Relaxed point defects in W3O8Zn3 (R3m)

Each is one defect in a periodic cell, named by the atoms that it adds and removes. Nearby atoms may have rearranged, and its site needn't be the most stable one. Unless it was free, the lattice is the bulk crystal's, which may come from another functional.

One Zn vacancy (O48W18Zn17, charge -2), loosely relaxed in r2SCAN:
83
Lattice="-2.8887 -8.3389 5.3732 -8.666 1.6678 5.3732 -8.666 -1.6678 -5.3732" pbc="T T T"
Zn -8.662 -1.646 -5.253
O -10.057 -2.469 -3.972
W -8.665 -3.545 -2.786
O -8.664 -1.665 -1.878
O -9.959 -4.231 -1.329
O -7.371 -4.229 -1.329
O -11.532 -1.506 -1.33
O -5.795 -1.502 -1.334
Zn -11.522 -3.315 -0.756
Zn -5.803 -3.313 -0.767
Zn -14.422 -5.002 0.149
Zn -11.458 -0.055 0.149
Zn -5.868 -0.047 0.142
Zn -8.663 -4.885 0.153
Zn -11.549 -6.64 0.462
Zn -14.413 -1.671 0.481
Zn -2.917 -1.673 0.48
O -8.647 -8.325 1.123
O -11.536 -3.326 1.177
O -5.8 -3.318 1.164
O -11.556 -8.387 1.405
O -15.94 -0.801 1.402
O -15.818 -5.793 1.481
O -13.063 -5.795 1.47
O -10.046 -5.801 1.46
O -7.281 -5.798 1.479
O -14.441 -3.414 1.469
O -2.889 -3.415 1.463
O -12.936 -0.79 1.464
O -4.392 -0.788 1.471
O -8.669 -3.501 1.601
O -10.259 -0.753 1.593
O -7.068 -0.746 1.58
W -15.682 -9.056 2.624
W -13.185 -9.063 2.587
W -9.923 -9.06 2.586
W -7.422 -9.055 2.62
W -14.439 -6.907 2.629
W -8.667 -6.898 2.62
W -18.573 -4.046 2.626
W -16.089 -4.046 2.63
W -4.539 -4.038 2.641
W -12.799 -4.054 2.651
W -10.29 -4.056 2.663
W -7.041 -4.039 2.66
W -11.547 -1.878 2.659
W -5.787 -1.88 2.655
O -14.453 -5.008 3.771
O -8.665 -5.023 3.81
O -2.885 -4.993 3.754
O -11.578 0.01 3.799
O -5.752 0.008 3.796
O -13.13 -7.604 4.046
O -9.977 -7.601 4.039
O -15.718 -7.601 4.082
O -7.39 -7.601 4.073
O -4.195 -7.579 4.074
O -11.566 -4.855 4.097
O -17.332 -4.805 4.086
O -5.769 -4.834 4.093
O -12.876 -2.584 4.095
O -10.265 -2.589 4.101
O -7.069 -2.579 4.104
O -4.451 -2.575 4.089
O -8.663 0.17 4.087
Zn -17.304 -6.655 4.557
Zn -11.552 -6.705 4.598
Zn -5.799 -6.678 4.559
Zn -8.67 -1.666 4.56
Zn -11.575 -3.348 5.524
Zn -14.451 -5.002 5.872
Zn -8.66 -5.008 5.872
O -11.553 -6.698 6.529
O -5.792 -6.657 6.5
O -8.662 -1.685 6.502
O -14.447 -6.736 6.845
O -10.172 -4.128 6.841
O -8.654 -6.734 6.851
O -12.938 -4.127 6.852
W -12.804 -7.411 8.018
W -10.301 -7.41 8.016
W -11.551 -5.241 8.004
O -10.238 -5.904 9.443

One W vacancy (O48W17Zn18, charge -2), loosely relaxed in r2SCAN:
83
Lattice="-2.8887 -8.3389 5.3732 -8.666 1.6678 5.3732 -8.666 -1.6678 -5.3732" pbc="T T T"
Zn -8.649 -1.69 -5.22
O -10.028 -2.456 -3.893
W -8.658 -3.557 -2.723
O -8.712 -1.653 -1.617
O -5.98 -1.477 -1.375
O -7.36 -4.257 -1.283
O -9.97 -4.244 -1.286
O -11.585 -1.485 -1.303
Zn -11.564 -3.305 -0.77
Zn -5.767 -3.259 -0.847
Zn -5.694 -0.046 0.019
Zn -14.459 -4.997 0.131
Zn -8.653 -5.012 0.16
Zn -2.837 -1.687 0.409
Zn -11.586 -6.661 0.505
Zn -14.411 -1.676 0.507
Zn -8.649 -1.661 0.482
O -5.766 -3.354 1.124
O -11.553 -3.387 1.151
O -8.604 -8.379 1.287
O -12.853 -1.006 1.385
O -7.115 -0.785 1.425
O -4.378 -0.815 1.434
O -11.556 -8.394 1.537
O -15.847 -5.795 1.463
O -13.097 -5.802 1.472
O -10.056 -5.825 1.507
O -7.28 -5.838 1.48
O -14.466 -3.438 1.483
O -8.665 -3.431 1.465
O -2.876 -3.399 1.5
O -15.921 -0.785 1.496
O -10.119 -0.823 1.498
W -15.706 -9.067 2.607
W -13.23 -9.062 2.646
W -9.911 -9 2.642
W -14.475 -6.906 2.624
W -8.716 -6.94 2.635
W -16.093 -4.053 2.648
W -7.02 -4.064 2.62
W -4.53 -4.057 2.632
W -18.571 -4.048 2.649
W -11.562 -1.858 2.62
W -5.778 -1.9 2.603
W -10.332 -4.054 2.658
W -12.793 -4.049 2.651
O -8.685 -4.988 3.744
O -5.766 -0.02 3.73
O -14.463 -5.007 3.757
O -2.884 -4.991 3.787
O -11.3 -0.132 3.833
O -15.799 -7.587 4.043
O -10.083 -7.521 4.024
O -7.474 -7.445 3.977
O -7.083 -2.583 4.048
O -13.21 -7.602 4.076
O -4.185 -7.589 4.074
O -17.339 -4.847 4.098
O -11.58 -4.818 4.121
O -5.772 -4.84 4.07
O -12.861 -2.552 4.063
O -10.233 -2.625 4.092
O -4.479 -2.576 4.057
O -8.586 0.172 4.094
Zn -5.83 -6.721 4.521
Zn -11.665 -6.65 4.62
Zn -8.684 -1.653 4.573
Zn -17.33 -6.664 4.726
Zn -11.549 -3.302 5.519
Zn -14.59 -8.258 5.614
Zn -8.683 -5.02 5.836
Zn -14.407 -5.03 5.894
O -5.78 -6.676 6.497
O -11.497 -6.646 6.533
O -8.662 -1.658 6.532
O -8.654 -6.785 6.772
O -14.197 -6.716 6.764
O -12.896 -4.11 6.862
O -10.158 -4.111 6.856
W -12.809 -7.397 8.001
W -10.284 -7.38 8.008
W -11.52 -5.241 8.027
O -10.228 -5.913 9.49

One W vacancy (O48W17Zn18, charge -4, atomic moments summing to 1.8 μB), loosely relaxed in r2SCAN:
83
Lattice="-2.8887 -8.3389 5.3732 -8.666 1.6678 5.3732 -8.666 -1.6678 -5.3732" pbc="T T T"
Zn -8.645 -1.672 -5.224
O -10.057 -2.468 -3.891
W -8.665 -3.558 -2.741
O -8.762 -1.698 -1.585
O -9.976 -4.258 -1.311
O -7.364 -4.27 -1.303
O -11.587 -1.485 -1.292
O -6.003 -1.505 -1.286
Zn -5.764 -3.269 -0.859
Zn -11.547 -3.305 -0.771
Zn -5.671 -0.052 0.006
Zn -14.439 -5.006 0.133
Zn -8.653 -5.018 0.144
Zn -2.851 -1.679 0.392
Zn -11.562 -6.678 0.483
Zn -8.621 -1.663 0.471
Zn -14.436 -1.65 0.538
O -11.554 -3.394 1.147
O -5.759 -3.352 1.126
O -8.702 -8.322 1.259
O -11.639 -8.418 1.422
O -10.072 -5.75 1.387
O -12.847 -1.016 1.39
O -15.83 -5.8 1.458
O -13.092 -5.807 1.472
O -7.277 -5.786 1.469
O -14.457 -3.437 1.472
O -8.652 -3.412 1.479
O -2.874 -3.4 1.463
O -15.965 -0.807 1.483
O -10.116 -0.831 1.499
O -7.122 -0.797 1.476
O -4.368 -0.81 1.456
W -15.709 -9.062 2.627
W -13.22 -9.052 2.645
W -14.466 -6.906 2.636
W -18.573 -4.061 2.627
W -16.09 -4.06 2.632
W -12.796 -4.062 2.646
W -10.311 -4.082 2.643
W -7.013 -4.062 2.629
W -4.52 -4.053 2.626
W -11.549 -1.883 2.616
W -5.762 -1.896 2.614
W -9.965 -8.971 2.679
W -8.766 -6.898 2.679
O -2.881 -4.995 3.732
O -14.462 -5.007 3.758
O -8.66 -4.923 3.784
O -11.294 -0.146 3.82
O -5.765 -0.021 3.754
O -15.804 -7.575 4.055
O -13.207 -7.6 4.097
O -4.18 -7.595 4.068
O -7.454 -7.406 4.07
O -17.331 -4.85 4.063
O -11.574 -4.829 4.107
O -5.746 -4.832 4.072
O -12.854 -2.573 4.064
O -10.226 -2.632 4.087
O -7.062 -2.572 4.06
O -4.458 -2.578 4.059
O -8.587 0.169 4.097
O -10.043 -7.542 4.166
Zn -5.816 -6.719 4.524
Zn -11.639 -6.666 4.605
Zn -8.677 -1.661 4.552
Zn -17.353 -6.647 4.753
Zn -11.538 -3.321 5.509
Zn -14.601 -8.257 5.618
Zn -8.655 -5.043 5.82
Zn -14.445 -5.022 5.918
O -11.496 -6.65 6.529
O -5.785 -6.666 6.51
O -8.657 -1.667 6.51
O -8.654 -6.769 6.826
O -14.194 -6.719 6.756
O -12.901 -4.112 6.844
O -10.152 -4.127 6.831
W -12.793 -7.4 7.996
W -10.277 -7.388 8.013
W -11.524 -5.24 8.019
O -10.224 -5.921 9.462

One W vacancy (O48W17Zn18, charge -3, atomic moments summing to 0.9 μB), loosely relaxed in r2SCAN:
83
Lattice="-2.8887 -8.3389 5.3732 -8.666 1.6678 5.3732 -8.666 -1.6678 -5.3732" pbc="T T T"
Zn -8.642 -1.681 -5.217
O -10.045 -2.466 -3.89
W -8.661 -3.559 -2.731
O -8.743 -1.672 -1.608
O -7.363 -4.266 -1.291
O -9.973 -4.249 -1.295
O -11.589 -1.486 -1.303
O -5.983 -1.499 -1.331
Zn -5.762 -3.268 -0.856
Zn -11.558 -3.305 -0.769
Zn -5.674 -0.052 -0.003
Zn -14.456 -4.997 0.131
Zn -8.653 -5.014 0.155
Zn -2.845 -1.685 0.404
Zn -11.588 -6.667 0.497
Zn -14.423 -1.666 0.526
Zn -8.635 -1.658 0.473
O -5.76 -3.354 1.126
O -11.559 -3.388 1.15
O -8.634 -8.37 1.306
O -10.076 -5.772 1.431
O -12.848 -1.008 1.383
O -7.115 -0.786 1.442
O -4.371 -0.815 1.444
O -11.61 -8.408 1.477
O -15.844 -5.798 1.457
O -13.103 -5.803 1.471
O -7.268 -5.798 1.468
O -14.467 -3.439 1.48
O -8.659 -3.415 1.467
O -2.874 -3.404 1.487
O -15.947 -0.816 1.485
O -10.115 -0.824 1.5
W -15.71 -9.065 2.611
W -13.23 -9.058 2.641
W -14.475 -6.905 2.628
W -18.575 -4.057 2.648
W -16.091 -4.063 2.646
W -12.797 -4.054 2.649
W -10.324 -4.065 2.645
W -7.018 -4.064 2.62
W -4.525 -4.052 2.634
W -11.558 -1.866 2.616
W -5.771 -1.897 2.604
W -9.936 -8.995 2.655
W -8.738 -6.908 2.652
O -5.763 -0.021 3.737
O -14.463 -5.009 3.758
O -2.885 -4.993 3.778
O -8.678 -4.949 3.761
O -11.295 -0.139 3.831
O -15.801 -7.585 4.047
O -7.453 -7.427 4.03
O -7.076 -2.575 4.049
O -13.209 -7.602 4.078
O -4.175 -7.593 4.075
O -10.075 -7.531 4.067
O -17.338 -4.858 4.089
O -11.576 -4.823 4.111
O -5.761 -4.833 4.07
O -12.854 -2.564 4.065
O -10.231 -2.627 4.089
O -4.472 -2.573 4.059
O -8.583 0.172 4.097
Zn -5.818 -6.721 4.516
Zn -11.656 -6.657 4.616
Zn -8.684 -1.656 4.569
Zn -17.329 -6.665 4.763
Zn -11.541 -3.312 5.514
Zn -14.592 -8.256 5.612
Zn -8.673 -5.03 5.823
Zn -14.418 -5.019 5.91
O -5.786 -6.669 6.502
O -11.491 -6.645 6.534
O -8.663 -1.669 6.529
O -8.655 -6.779 6.792
O -14.187 -6.717 6.754
O -10.155 -4.117 6.848
O -12.892 -4.108 6.86
W -12.802 -7.396 8
W -10.276 -7.384 8.011
W -11.518 -5.239 8.029
O -10.218 -5.913 9.482

One O vacancy (O47W18Zn18, charge -2, atomic moments summing to 1.8 μB), loosely relaxed in r2SCAN:
83
Lattice="-2.8887 -8.3389 5.3732 -8.666 1.6678 5.3732 -8.666 -1.6678 -5.3732" pbc="T T T"
Zn -8.635 -1.694 -5.224
O -10.056 -2.49 -3.895
W -8.676 -3.584 -2.729
O -8.749 -1.75 -1.569
O -9.974 -4.287 -1.286
O -7.373 -4.28 -1.289
O -11.568 -1.491 -1.285
O -5.783 -1.538 -1.259
Zn -5.783 -3.352 -0.791
Zn -11.538 -3.324 -0.785
Zn -14.444 -4.983 0.14
Zn -8.64 -5.038 0.168
Zn -11.53 -6.685 0.518
Zn -14.453 -1.656 0.52
Zn -8.665 -1.657 0.488
Zn -2.932 -1.661 0.488
O -5.747 -3.346 1.146
O -11.567 -3.332 1.156
O -8.764 -8.27 1.269
O -11.605 -8.459 1.432
O -10.049 -5.729 1.449
O -12.923 -0.799 1.44
O -7.125 -0.779 1.422
O -15.817 -5.802 1.467
O -13.062 -5.801 1.47
O -7.28 -5.782 1.526
O -14.454 -3.42 1.486
O -8.653 -3.39 1.479
O -2.88 -3.433 1.466
O -15.972 -0.834 1.509
O -10.177 -0.802 1.478
O -4.387 -0.786 1.499
W -15.696 -9.064 2.629
W -13.201 -9.063 2.644
W -14.427 -6.901 2.649
W -18.58 -4.076 2.643
W -16.093 -4.077 2.644
W -12.797 -4.074 2.648
W -10.306 -4.039 2.639
W -7.013 -4.037 2.64
W -4.52 -4.049 2.641
W -11.576 -1.886 2.641
W -5.748 -1.872 2.607
W -7.432 -9.052 2.676
W -10.012 -8.993 2.784
W -8.789 -6.842 2.816
O -14.451 -5.007 3.773
O -2.884 -5.017 3.767
O -8.638 -4.866 3.797
O -11.54 -0.007 3.769
O -5.772 0.001 3.754
O -11.543 -4.894 4.048
O -15.753 -7.577 4.079
O -13.082 -7.565 4.062
O -7.316 -7.578 4.111
O -4.167 -7.596 4.055
O -17.334 -4.871 4.082
O -5.767 -4.817 4.09
O -12.858 -2.609 4.087
O -10.27 -2.57 4.083
O -4.463 -2.566 4.065
O -7.058 -2.539 4.056
O -8.656 0.162 4.062
Zn -11.107 -6.91 4.203
Zn -5.744 -6.664 4.587
Zn -8.671 -1.671 4.584
Zn -17.334 -6.687 4.71
Zn -9.035 -8.111 5.244
Zn -14.406 -8.295 5.507
Zn -11.556 -3.4 5.498
Zn -8.674 -5.021 5.849
Zn -14.452 -4.998 5.895
O -11.531 -6.682 6.483
O -5.766 -6.664 6.53
O -8.667 -1.695 6.525
O -8.657 -6.767 6.824
O -14.43 -6.739 6.846
O -10.17 -4.137 6.838
O -12.925 -4.13 6.851
W -12.785 -7.39 7.985
W -10.302 -7.392 7.987
W -11.537 -5.252 7.99
O -10.23 -5.929 9.433

One O vacancy (O47W18Zn18, charge -4), loosely relaxed in r2SCAN:
83
Lattice="-2.8887 -8.3389 5.3732 -8.666 1.6678 5.3732 -8.666 -1.6678 -5.3732" pbc="T T T"
Zn -8.664 -1.702 -5.2
O -10.068 -2.501 -3.875
W -8.667 -3.597 -2.739
O -8.702 -1.722 -1.58
O -9.971 -4.291 -1.281
O -7.351 -4.285 -1.313
O -11.492 -1.5 -1.275
O -5.827 -1.426 -1.112
Zn -5.769 -3.28 -0.868
Zn -11.552 -3.339 -0.807
Zn -14.52 -5.032 0.131
Zn -8.636 -5.044 0.165
Zn -11.536 -6.684 0.522
Zn -14.43 -1.665 0.528
Zn -2.938 -1.662 0.489
Zn -8.64 -1.607 0.47
O -11.611 -3.311 1.125
O -5.721 -3.322 1.106
O -8.706 -8.295 1.242
O -12.845 -0.782 1.28
O -11.566 -8.457 1.426
O -13.076 -5.792 1.44
O -10.066 -5.724 1.433
O -8.661 -3.348 1.398
O -7.11 -0.732 1.434
O -15.843 -5.84 1.488
O -7.29 -5.782 1.503
O -14.488 -3.441 1.459
O -2.878 -3.436 1.46
O -16.003 -0.91 1.45
O -10.153 -0.794 1.502
O -4.351 -0.775 1.541
W -13.16 -9.045 2.647
W -16.097 -4.11 2.635
W -12.818 -4.055 2.626
W -10.328 -4.011 2.589
W -7.026 -4.008 2.576
W -4.532 -4.047 2.625
W -11.619 -1.852 2.614
W -5.74 -1.863 2.599
W -15.66 -9.074 2.686
W -7.447 -9.136 2.681
W -14.411 -6.898 2.653
W -18.591 -4.093 2.651
W -9.929 -9.014 2.755
W -8.842 -6.869 2.873
O -8.649 -4.747 3.612
O -14.451 -5.013 3.773
O -2.902 -5.012 3.784
O -11.55 -0.026 3.793
O -5.753 -0.025 3.808
O -11.552 -4.857 4.016
O -10.294 -2.549 4.044
O -7.069 -2.536 4.024
O -7.266 -7.656 4.056
O -15.71 -7.566 4.099
O -4.19 -7.59 4.111
O -13.02 -7.544 4.064
O -17.338 -4.884 4.088
O -5.808 -4.823 4.052
O -12.866 -2.624 4.095
O -4.48 -2.587 4.068
O -8.685 0.142 4.106
Zn -11.035 -6.829 4.275
Zn -5.786 -6.653 4.6
Zn -8.685 -1.71 4.584
Zn -17.314 -6.71 4.694
Zn -8.977 -7.957 5.295
Zn -14.315 -8.257 5.488
Zn -11.543 -3.418 5.491
Zn -8.861 -5.261 5.72
Zn -14.464 -5.018 5.919
O -11.54 -6.689 6.548
O -5.768 -6.668 6.542
O -8.689 -1.726 6.525
O -14.421 -6.757 6.852
O -10.192 -4.15 6.864
O -12.929 -4.139 6.854
O -8.634 -6.735 7.103
W -12.805 -7.391 8.031
W -11.551 -5.251 8.035
W -10.306 -7.41 8.06
O -10.253 -5.924 9.49

One O vacancy (O47W18Zn18, charge -1, atomic moments summing to 0.9 μB), loosely relaxed in r2SCAN:
83
Lattice="-2.8887 -8.3389 5.3732 -8.666 1.6678 5.3732 -8.666 -1.6678 -5.3732" pbc="T T T"
Zn -8.634 -1.685 -5.228
O -10.045 -2.475 -3.892
W -8.66 -3.564 -2.725
O -8.702 -1.673 -1.562
O -9.964 -4.257 -1.288
O -7.368 -4.264 -1.283
O -11.567 -1.492 -1.294
O -5.78 -1.528 -1.275
Zn -11.548 -3.325 -0.783
Zn -5.773 -3.347 -0.788
Zn -14.44 -4.98 0.14
Zn -11.529 0.028 0.134
Zn -8.64 -5.032 0.166
Zn -11.545 -6.675 0.5
Zn -14.452 -1.657 0.518
Zn -8.68 -1.674 0.515
Zn -2.921 -1.659 0.5
O -5.767 -3.359 1.149
O -11.565 -3.338 1.159
O -8.773 -8.28 1.26
O -11.606 -8.44 1.44
O -10.05 -5.75 1.447
O -7.131 -0.788 1.413
O -15.812 -5.788 1.474
O -13.068 -5.801 1.475
O -7.287 -5.813 1.523
O -14.446 -3.415 1.49
O -8.661 -3.409 1.495
O -2.882 -3.425 1.473
O -15.947 -0.787 1.518
O -12.924 -0.807 1.455
O -10.185 -0.808 1.481
O -4.401 -0.788 1.488
W -15.699 -9.063 2.623
W -13.209 -9.053 2.636
W -14.438 -6.901 2.646
W -18.576 -4.053 2.644
W -16.089 -4.058 2.648
W -10.315 -4.056 2.642
W -7.013 -4.06 2.644
W -4.524 -4.053 2.64
W -11.571 -1.898 2.645
W -5.762 -1.887 2.608
W -7.41 -9.062 2.666
W -12.799 -4.076 2.651
W -10.003 -8.959 2.77
W -8.782 -6.874 2.774
O -5.775 -0.005 3.746
O -14.453 -5.006 3.771
O -8.676 -4.973 3.814
O -2.881 -5.006 3.761
O -11.548 -0.004 3.767
O -4.167 -7.595 4.044
O -15.755 -7.581 4.081
O -13.086 -7.569 4.059
O -7.33 -7.573 4.094
O -17.333 -4.854 4.083
O -11.54 -4.909 4.058
O -5.764 -4.823 4.09
O -12.853 -2.613 4.093
O -10.261 -2.587 4.083
O -7.072 -2.565 4.059
O -4.471 -2.569 4.064
O -8.655 0.166 4.057
Zn -11.193 -6.883 4.241
Zn -5.746 -6.67 4.582
Zn -8.672 -1.665 4.585
Zn -17.338 -6.675 4.679
Zn -8.938 -8.175 5.295
Zn -11.551 -3.389 5.505
Zn -14.444 -5.001 5.886
Zn -8.658 -4.99 5.885
O -11.528 -6.685 6.476
O -5.775 -6.665 6.524
O -8.659 -1.664 6.53
O -8.662 -6.771 6.792
O -14.431 -6.745 6.84
O -12.924 -4.129 6.848
O -10.166 -4.122 6.847
W -12.788 -7.394 7.981
W -10.299 -7.395 7.981
W -11.536 -5.242 7.984
O -10.23 -5.929 9.423

One O vacancy (O47W18Zn18, charge -3, atomic moments summing to 0.9 μB), loosely relaxed in r2SCAN:
83
Lattice="-2.8887 -8.3389 5.3732 -8.666 1.6678 5.3732 -8.666 -1.6678 -5.3732" pbc="T T T"
Zn -8.647 -1.701 -5.201
O -10.051 -2.489 -3.877
W -8.668 -3.6 -2.727
O -8.706 -1.72 -1.578
O -9.971 -4.3 -1.277
O -7.369 -4.304 -1.293
O -11.515 -1.49 -1.26
O -5.792 -1.527 -1.274
Zn -11.541 -3.335 -0.812
Zn -5.791 -3.342 -0.822
Zn -14.516 -5.028 0.135
Zn -8.644 -5.074 0.179
Zn -11.532 -6.676 0.522
Zn -14.452 -1.671 0.512
Zn -2.923 -1.656 0.49
Zn -8.655 -1.621 0.465
O -11.598 -3.313 1.123
O -5.71 -3.319 1.115
O -8.708 -8.249 1.239
O -11.571 -8.449 1.434
O -8.658 -3.36 1.406
O -12.923 -0.785 1.408
O -7.106 -0.748 1.406
O -15.834 -5.837 1.49
O -13.072 -5.794 1.454
O -7.279 -5.776 1.526
O -10.059 -5.735 1.472
O -14.476 -3.434 1.469
O -2.875 -3.432 1.456
O -15.974 -0.874 1.489
O -10.17 -0.789 1.483
O -4.362 -0.772 1.511
W -18.585 -4.087 2.644
W -16.099 -4.109 2.636
W -12.809 -4.056 2.622
W -10.317 -4.004 2.597
W -7.016 -4.001 2.588
W -4.518 -4.045 2.631
W -11.598 -1.873 2.622
W -5.732 -1.86 2.601
W -15.662 -9.067 2.676
W -7.428 -9.075 2.664
W -13.171 -9.046 2.658
W -9.958 -8.985 2.744
W -14.417 -6.897 2.66
W -8.823 -6.86 2.9
O -8.641 -4.733 3.636
O -14.448 -5.008 3.776
O -2.893 -5.017 3.782
O -11.556 -0.017 3.774
O -5.755 -0.01 3.795
O -11.555 -4.856 4.019
O -7.059 -2.524 4.027
O -7.282 -7.652 4.107
O -15.719 -7.573 4.108
O -4.184 -7.592 4.091
O -13.04 -7.547 4.072
O -17.341 -4.888 4.079
O -5.799 -4.818 4.053
O -12.865 -2.605 4.073
O -4.475 -2.58 4.069
O -10.29 -2.549 4.059
O -8.673 0.149 4.095
Zn -11.048 -6.842 4.305
Zn -5.771 -6.646 4.604
Zn -8.678 -1.702 4.584
Zn -17.321 -6.705 4.694
Zn -9.009 -8.038 5.278
Zn -14.363 -8.274 5.511
Zn -11.546 -3.408 5.493
Zn -8.893 -5.266 5.693
Zn -14.461 -4.996 5.899
O -11.54 -6.69 6.524
O -5.764 -6.664 6.545
O -8.676 -1.713 6.522
O -14.426 -6.733 6.855
O -10.184 -4.152 6.855
O -12.924 -4.135 6.85
O -8.634 -6.772 7.029
W -12.796 -7.395 8.022
W -10.306 -7.408 8.038
W -11.543 -5.248 8.023
O -10.245 -5.931 9.471

One interstitial Zn atom (O48W18Zn19, charge +2), loosely relaxed in r2SCAN:
85
Lattice="-2.8887 -8.3389 5.3732 -8.666 1.6678 5.3732 -8.666 -1.6678 -5.3732" pbc="T T T"
Zn -8.709 -1.666 -5.275
O -10.029 -2.494 -3.907
W -8.693 -3.573 -2.72
O -8.683 -1.683 -1.629
O -9.982 -4.258 -1.299
O -11.584 -1.514 -1.337
O -7.392 -4.265 -1.196
O -5.798 -1.519 -1.229
Zn -11.562 -3.327 -0.766
Zn -5.803 -3.342 -0.568
Zn -14.437 -1.659 0.098
Zn -11.549 0.001 0.102
Zn -14.456 -5.018 0.162
Zn -8.691 -5.018 0.183
Zn -5.799 -0.018 0.153
Zn -11.573 -6.679 0.494
Zn -8.689 -1.698 0.492
Zn -2.9 -1.684 0.497
O -8.68 -8.333 1.154
O -11.533 -3.362 1.177
O -5.792 -3.396 1.25
O -15.957 -0.815 1.334
O -14.443 -3.373 1.405
O -12.977 -0.842 1.364
O -11.54 -8.434 1.467
O -15.839 -5.768 1.495
O -13.061 -5.779 1.494
O -10.059 -5.813 1.514
O -7.302 -5.823 1.54
O -8.682 -3.432 1.531
O -2.896 -3.415 1.537
O -10.224 -0.827 1.459
O -7.179 -0.835 1.454
O -4.411 -0.827 1.459
Zn -14.503 -1.648 2.466
W -15.687 -9.061 2.583
W -13.204 -9.07 2.619
W -9.935 -9.065 2.632
W -7.434 -9.072 2.634
W -14.451 -6.906 2.627
W -8.68 -6.906 2.644
W -11.55 -1.908 2.649
W -5.792 -1.922 2.65
W -18.606 -4.073 2.659
W -16.105 -4.069 2.665
W -12.797 -4.075 2.657
W -10.307 -4.067 2.67
W -7.041 -4.076 2.712
W -4.541 -4.075 2.707
O -5.793 0 3.614
O -11.574 -0.017 3.742
O -14.455 -5.011 3.765
O -8.688 -5.023 3.802
O -2.893 -5.021 3.794
O -15.77 -7.614 4.037
O -9.992 -7.609 4.049
O -7.376 -7.615 4.046
O -8.673 0.148 4.033
O -13.157 -7.606 4.056
O -4.209 -7.612 4.06
O -17.345 -4.85 4.074
O -11.571 -4.839 4.091
O -5.79 -4.842 4.148
O -12.884 -2.58 4.13
O -10.276 -2.586 4.089
O -7.089 -2.57 4.112
O -4.494 -2.567 4.109
Zn -17.35 -6.697 4.579
Zn -11.575 -6.684 4.571
Zn -5.791 -6.695 4.571
Zn -8.686 -1.661 4.611
Zn -11.58 -3.339 5.55
Zn -14.459 -5.005 5.878
Zn -8.676 -4.997 5.879
O -11.605 -6.669 6.499
O -5.762 -6.668 6.501
O -8.693 -1.688 6.555
O -14.498 -6.776 6.839
O -8.683 -6.76 6.796
O -12.955 -4.125 6.872
O -10.184 -4.121 6.88
W -12.827 -7.407 7.993
W -10.345 -7.401 7.953
W -11.581 -5.245 8.003
O -10.257 -5.953 9.403

One interstitial Zn atom (O48W18Zn19, charge -2), loosely relaxed in r2SCAN:
85
Lattice="-2.8887 -8.3389 5.3732 -8.666 1.6678 5.3732 -8.666 -1.6678 -5.3732" pbc="T T T"
Zn -8.765 -1.776 -5.201
O -10.023 -2.422 -3.73
W -8.61 -3.541 -2.638
W -9.895 -5.698 -2.509
O -8.625 -1.609 -1.591
O -11.549 -1.474 -1.255
O -5.752 -1.457 -1.345
O -9.885 -4.162 -1.161
O -7.258 -4.198 -1.225
Zn -11.601 -3.361 -0.994
Zn -5.683 -3.246 -0.742
Zn -14.617 -5.031 0.14
Zn -8.554 -4.981 0.163
Zn -14.532 -1.671 0.434
Zn -8.601 -1.625 0.424
Zn -11.613 -6.724 0.54
Zn -2.897 -1.567 0.812
O -11.619 -3.397 0.94
O -8.705 -8.344 1.089
O -5.717 -3.325 1.186
O -10.056 -5.843 1.345
O -8.646 -3.361 1.348
O -13.004 -0.771 1.294
O -10.147 -0.773 1.285
O -13.129 -5.82 1.42
O -7.219 -5.813 1.415
O -14.506 -3.405 1.408
O -7.128 -0.761 1.443
O -11.586 -8.442 1.488
O -15.983 -0.793 1.465
O -15.818 -5.783 1.593
O -4.45 -0.725 1.608
O -2.875 -3.261 2.098
W -11.579 -1.883 2.336
W -10.319 -4.069 2.396
W -7.433 -9.051 2.53
W -8.669 -6.896 2.542
W -12.833 -4.057 2.469
W -9.911 -9.049 2.603
W -7.059 -4.052 2.59
W -15.691 -9.019 2.704
W -13.19 -9.011 2.689
W -14.429 -6.87 2.665
W -16.054 -4.01 2.716
W -5.828 -1.902 2.682
W -4.564 -4.084 2.752
O -11.586 -0.039 3.336
O -8.703 -5.003 3.385
O -10.216 -2.52 3.7
O -14.383 -4.964 3.752
O -11.59 -4.877 3.816
O -12.905 -2.54 3.785
O -5.82 0 3.803
O -9.933 -7.569 4.026
O -7.367 -7.587 3.997
O -2.982 -5.048 3.963
O -4.285 -7.69 4.109
O -15.753 -7.528 4.102
O -13.101 -7.52 4.089
O -5.901 -4.87 4.09
O -7.183 -2.596 4.067
O -8.728 0.095 4.07
O -17.221 -4.819 4.2
O -4.598 -2.583 4.167
Zn -17.405 -6.679 4.524
Zn -5.823 -6.696 4.623
Zn -11.472 -6.643 4.614
Zn -8.766 -1.727 4.71
Zn -11.628 -1.843 5.14
Zn -10.641 -4.075 5.39
Zn -8.622 -8.289 5.502
Zn -14.438 -8.247 5.477
Zn -14.32 -4.929 5.845
Zn -8.661 -4.994 6.053
O -5.797 -6.669 6.562
O -11.533 -6.602 6.557
O -8.717 -1.67 6.65
O -14.432 -6.688 6.756
O -12.846 -4.085 6.926
O -8.659 -6.764 6.96
O -10.075 -4.17 7.468
W -12.823 -7.415 7.955
W -10.344 -7.408 8.054
W -11.613 -5.235 8.144
O -10.318 -6.006 9.556
